Relaxed structures: I41/amd CaCrO4(100) on C2/m As2Te3(001)

2 cells of CaCrO4(100) on 3 of As2Te3(001), with [011] along [1-30]; the film is strained by +1.5% and −3.6% in the plane and +1.2% along its normal. The learned potential PET-MAD placed the film on the substrate, for up to three pairs of terminations. DFT then relaxed up to 6 Å on each side of the interface, with the rest of the substrate held and the rest of the film rigid, and the same atoms of each slab alone.

The strained slab of I41/amd CaCrO4(100) alone (20 Ca, 20 Cr and 80 O atoms), relaxed in r2SCAN+rVV10:
120
Lattice="-6.0325 -7.3267 0 6.0325 -7.3267 0 0 0 30.24" pbc="T T F"
O 1.005 -10.237 6.57
O -4.486 -6.572 6.57
O 1.547 -6.572 6.57
O 1.005 -2.911 6.57
Cr 0.511 -13.899 7.801
O -0.496 -12.593 7.758
Cr 2.04 -10.236 7.802
O -2.986 -8.929 7.756
O 3.046 -8.929 7.756
O -0.495 -7.879 7.758
O 5.537 -7.879 7.758
Cr 0.511 -6.572 7.801
O -0.496 -5.266 7.758
O -2.986 -4.216 7.759
O 3.047 -4.216 7.759
Cr 2.04 -2.909 7.802
Ca -0.954 -10.236 7.922
Ca -2.527 -6.572 7.922
Ca 3.505 -6.572 7.922
Ca -0.954 -2.909 7.922
O 1.097 -10.235 9.154
O -4.578 -6.572 9.154
O 1.454 -6.572 9.154
O 1.097 -2.908 9.154
O -1.505 -10.231 10.183
O -1.976 -6.566 10.183
O 4.056 -6.566 10.183
O -1.505 -2.904 10.183
O -0.014 -12.583 11.502
Cr -2.49 -10.228 11.493
Ca 0.53 -10.23 11.465
Cr 3.542 -10.228 11.493
O -3.47 -8.919 11.496
O 2.562 -8.919 11.496
O -0.011 -7.876 11.499
Ca -4.012 -6.566 11.465
Cr -0.992 -6.567 11.494
Ca 2.02 -6.566 11.465
Cr 5.041 -6.568 11.494
O -0.014 -5.257 11.502
O -3.468 -4.212 11.504
O 2.565 -4.212 11.504
Ca 0.53 -2.903 11.465
O -0.011 -0.55 11.499
O -1.493 -10.222 12.788
O -1.989 -6.572 12.788
O 4.043 -6.572 12.788
O -1.493 -2.895 12.788
O 1.027 -10.225 13.799
O -4.509 -6.565 13.799
O 1.523 -6.565 13.799
O 1.027 -2.898 13.799
Cr 0.532 -13.89 15.12
O -0.5 -12.624 15.118
Ca -0.984 -10.227 15.121
Cr 2.018 -10.229 15.12
O -2.987 -8.959 15.125
O 3.045 -8.959 15.125
O -0.494 -7.832 15.122
O 5.538 -7.832 15.122
Ca -2.499 -6.565 15.12
Cr 0.532 -6.563 15.12
Ca 3.533 -6.565 15.12
O -0.5 -5.297 15.118
O -2.984 -4.169 15.115
O 3.049 -4.169 15.115
Ca -0.984 -2.901 15.121
Cr 2.018 -2.902 15.12
O 1.027 -10.235 16.441
O -4.509 -6.559 16.442
O 1.523 -6.559 16.442
O 1.027 -2.908 16.441
O -1.493 -10.228 17.452
O -1.99 -6.562 17.453
O 4.043 -6.562 17.453
O -1.493 -2.902 17.452
O -0.017 -12.582 18.745
Cr -2.488 -10.227 18.747
Cr 3.544 -10.227 18.747
O -3.468 -8.919 18.737
O 2.564 -8.919 18.737
O -0.014 -7.876 18.73
Cr -0.992 -6.567 18.746
Cr 5.04 -6.567 18.746
O -0.017 -5.255 18.745
O -3.462 -4.213 18.745
O 2.57 -4.213 18.745
O -0.014 -0.55 18.73
Ca 0.532 -10.229 18.77
Ca -4.014 -6.565 18.769
Ca 2.018 -6.565 18.769
Ca 0.532 -2.902 18.77
O -1.507 -10.222 20.059
O -1.973 -6.574 20.058
O 4.06 -6.574 20.058
O -1.507 -2.895 20.059
O 1.102 -10.231 21.084
O -4.583 -6.58 21.083
O 1.449 -6.58 21.083
O 1.102 -2.904 21.084
Ca -0.955 -10.237 22.309
Ca -2.528 -6.575 22.309
Ca 3.504 -6.575 22.309
Ca -0.955 -2.91 22.309
Cr 0.511 -13.901 22.439
Cr 2.041 -10.237 22.439
Cr 0.511 -6.575 22.439
Cr 2.041 -2.911 22.439
O -0.492 -12.595 22.482
O -2.99 -8.93 22.495
O 3.042 -8.93 22.495
O -0.49 -7.882 22.492
O 5.542 -7.882 22.492
O -0.492 -5.268 22.482
O -2.988 -4.218 22.479
O 3.044 -4.218 22.479
O 1.003 -10.244 23.668
O -4.484 -6.569 23.669
O 1.548 -6.569 23.669
O 1.003 -2.917 23.668
